Relaxed structures: β-Ga2O3/β-AlIn0.25Ga0.75O3 on β-Al0.5In0.5GaO3(010)

Each layer is strained to the substrate's lattice, and an alloy is one ordered cell. In a superlattice, the layers' middles were held while the interfaces relaxed.

A superlattice of the two layers (Al13Ga39In4O84), relaxed in r2SCAN:
140
Lattice="5.867 0 0 -2.7913 12.1905 0 0 0 20.9467" pbc="T T T"
Ga 4.384 1.02 0.016
O 2.988 6.311 0.023
Ga 0.039 8.077 -0.001
O 0.261 10.093 0.037
Ga -1.364 11.063 0.037
O 0.172 1.851 0.063
O 2.749 1.964 0.063
O 2.858 10.202 0.068
Al 1.356 1.796 1.527
O 1.504 3.853 1.477
O 4.449 4.073 1.462
Ga 0.092 5.08 1.496
Ga 3.066 7.384 1.505
O -1.126 8.147 1.547
Al 1.636 10.266 1.53
O 1.521 12.124 1.492
O 1.444 8.33 1.557
O -1.314 12.086 1.568
Ga 4.378 1.004 2.983
O 0.182 1.804 3.001
O 2.724 1.936 3.005
In 3.024 4.168 2.971
O 0.198 6.198 2.967
O 3.002 6.319 2.994
Al 0.081 8.128 2.993
O 0.22 10.097 2.982
O 2.868 10.252 2.994
Al -1.371 11.036 2.997
Al 1.352 1.74 4.467
O 1.487 3.863 4.467
O 4.461 4.097 4.467
Ga 0.093 5.127 4.467
Ga 3.083 7.407 4.467
O -1.097 8.161 4.467
O 1.438 8.348 4.467
Al 1.648 10.272 4.467
O -1.317 12.015 4.467
O 1.511 12.121 4.467
Ga 4.377 0.996 5.956
O 0.195 1.77 5.956
O 2.722 1.925 5.956
In 3.016 4.172 5.956
O 0.202 6.218 5.956
O 3.006 6.339 5.956
Al 0.074 8.143 5.956
O 0.219 10.094 5.956
O 2.867 10.25 5.956
Al -1.37 11.038 5.956
Al 1.362 1.762 7.422
Ga 0.1 5.119 7.447
Ga 3.082 7.399 7.447
O -1.096 8.151 7.445
O 1.434 8.34 7.44
Al 1.646 10.267 7.436
O -1.318 12.023 7.435
O 1.506 12.114 7.443
O 1.502 3.872 7.462
O 4.454 4.109 7.466
Ga 4.381 0.991 8.929
O 0.161 1.84 8.872
O 2.751 1.957 8.876
O 2.985 6.312 8.916
Al 0.068 8.112 8.933
O 0.213 10.085 8.942
O 2.858 10.262 8.919
Al -1.374 11.032 8.907
In 3.039 4.174 8.987
O 0.173 6.172 8.965
Ga 1.365 1.831 10.405
Ga 3.046 7.315 10.442
O -1.154 8.12 10.381
O 1.443 8.313 10.371
Al 1.636 10.262 10.393
O -1.306 12.055 10.354
O 1.523 12.145 10.444
O 1.568 3.944 10.543
Ga 0.067 5.077 10.46
O 4.373 4.113 10.593
Ga 4.39 1.051 11.923
O 0.172 1.888 11.918
O 2.817 2.086 11.918
O 2.962 6.181 11.905
Ga 0.023 8.074 11.925
O 0.255 10.081 11.891
O 2.849 10.206 11.861
Ga -1.369 11.055 11.896
Ga 3.039 4.17 11.981
O 0.148 6.122 11.962
O 4.339 0.025 13.444
Ga 1.409 1.895 13.417
O 1.631 3.971 13.437
Ga 0.05 5.011 13.427
Ga 3.026 7.206 13.432
O -1.218 8.098 13.431
O 1.441 8.232 13.43
Ga 1.664 10.261 13.416
O -1.284 12.118 13.406
O 4.288 4.132 13.453
Ga 4.421 1.099 14.933
O 0.185 1.973 14.933
O 2.835 2.122 14.933
Ga 3.054 4.168 14.933
O 0.123 6.054 14.933
O 2.953 6.136 14.933
Ga 0.022 8.023 14.933
O 0.241 10.068 14.933
O 2.891 10.217 14.933
Ga -1.345 11.092 14.933
O 4.348 0.041 16.436
Ga 1.417 1.928 16.436
O 1.636 3.973 16.436
O 4.286 4.122 16.436
Ga 0.051 4.996 16.436
Ga 3.025 7.194 16.436
O -1.211 8.069 16.436
O 1.439 8.217 16.436
Ga 1.658 10.263 16.436
O -1.273 12.15 16.436
Ga 4.403 1.093 17.937
O 0.181 1.928 17.939
O 2.82 2.103 17.944
Ga 3.04 4.158 17.891
O 0.143 6.098 17.907
Ga 0.029 8.056 17.926
O 0.244 10.077 17.926
O 2.89 10.201 17.944
Ga -1.349 11.078 17.934
O 2.959 6.153 17.957
O 1.571 3.933 19.336
O 4.364 4.089 19.287
O 4.338 0.02 19.429
Ga 0.059 5.04 19.396
Ga 3.04 7.277 19.419
O -1.191 8.128 19.436
O 1.438 8.256 19.44
Ga 1.364 1.857 19.462
Ga 1.666 10.271 19.462
O -1.297 12.097 19.46
In 3.035 4.171 20.891
O 0.162 6.096 20.909
